Relaxed surfaces of ZnSbLi (F-43m)

Miller indices refer to the conventional cell with roughly a = 6.2 Å. A slab's termination, or an adsorbate's site, needn't be the most stable one. Unless it was free, the lattice is the bulk crystal's, which may come from another functional.

A (110) slab (7 Li, 7 Sb and 7 Zn atoms), relaxed in r2SCAN:
21
Lattice="4.4857 0 0 0 6.3437 0 0 0 27.737" pbc="T T F"
Sb 2.243 1.576 7.014
Li 0 3.195 7.028
Zn 0 0.372 7.691
Zn 2.243 3.066 9.303
Sb 0 4.682 9.386
Li 2.243 6.302 9.363
Sb 2.243 1.555 11.62
Li 0 3.122 11.647
Zn 0 6.311 11.637
Zn 2.243 3.127 13.868
Sb 0 4.726 13.868
Li 2.243 6.311 13.868
Sb 2.243 1.555 16.117
Li 0 3.122 16.09
Zn 0 6.311 16.1
Zn 2.243 3.066 18.434
Sb 0 4.682 18.351
Li 2.243 6.302 18.374
Zn 0 0.372 20.046
Sb 2.243 1.576 20.723
Li 0 3.195 20.709

A (331) slab (10 Li, 10 Sb and 10 Zn atoms), relaxed in r2SCAN with the first 12 atoms held:
30
Lattice="4.4857 0 0 2.2428 9.7762 0 0 0 28.1057" pbc="T T F"
Li 4.486 4.116 11.506
Sb 2.243 2.573 11.87
Zn 4.486 1.029 12.234
Li 2.243 7.718 12.961
Sb 4.486 6.174 13.325
Zn 2.243 4.631 13.689
Li 2.243 1.544 14.417
Sb 0 0 14.781
Zn 4.486 8.233 15.144
Li 4.486 5.145 15.872
Sb 2.243 3.602 16.236
Zn 4.486 2.058 16.6
Li 4.486 3.191 7.074
Sb 2.243 1.583 7.388
Zn 4.486 0.566 8.303
Li 2.243 6.611 8.561
Sb 4.486 5.156 8.94
Zn 2.243 3.595 9.276
Li 2.243 0.53 10.01
Sb 2.243 8.726 10.421
Zn 4.486 7.16 10.711
Li 2.243 8.643 17.242
Sb 4.486 7.135 17.766
Zn 2.243 5.557 18.188
Li 2.243 2.653 18.787
Zn 4.486 9.449 18.954
Sb 4.486 0.98 19.231
Zn 4.486 3.326 20.433
Li 4.486 6.226 20.401
Sb 2.243 4.655 20.772

A (111) slab (4 Li, 4 Sb and 4 Zn atoms), relaxed in r2SCAN with the first 6 atoms held:
12
Lattice="4.4857 0 0 -2.2428 3.8847 0 0 0 27.0988" pbc="T T F"
Li 2.243 1.295 10.803
Sb 0 0 11.718
Zn 0 2.59 12.634
Li 0 0 14.465
Sb 0 2.59 15.381
Zn 2.243 1.295 16.296
Li 0 2.59 7.169
Sb 2.243 1.295 8.04
Zn 0 0 8.899
Li 0 2.59 18.043
Sb 2.243 1.295 19.256
Zn 0 0 19.522

A (211) slab (10 Li, 10 Sb and 10 Zn atoms), relaxed in r2SCAN with the first 12 atoms held:
30
Lattice="4.4857 0 0 0 10.9876 0 0 0 25.9341" pbc="T T F"
Sb 0 0.916 11.025
Zn 0 3.663 11.025
Li 0 9.156 11.025
Zn 2.243 0 12.32
Li 2.243 5.494 12.32
Sb 2.243 8.241 12.32
Li 0 1.831 13.614
Sb 0 4.578 13.614
Zn 0 7.325 13.614
Sb 2.243 0.916 14.909
Zn 2.243 3.663 14.909
Li 2.243 9.156 14.909
Sb 2.243 0.752 6.746
Li 2.244 9.016 6.984
Zn 0 0.158 8.157
Zn 2.244 2.69 8.232
Sb 0.001 8.329 8.387
Li 0 5.65 8.528
Li 2.243 10.663 9.571
Zn 2.244 7.466 9.683
Sb 2.243 4.649 9.777
Li 0 5.446 16.182
Zn 0 0.075 16.286
Sb 0 8.28 16.267
Zn 2.243 7.087 16.95
Li 2.243 1.622 17.567
Sb 2.243 4.557 17.586
Zn 0 3.323 18.277
Sb 0 0.817 18.871
Li 2.243 0.031 19.94
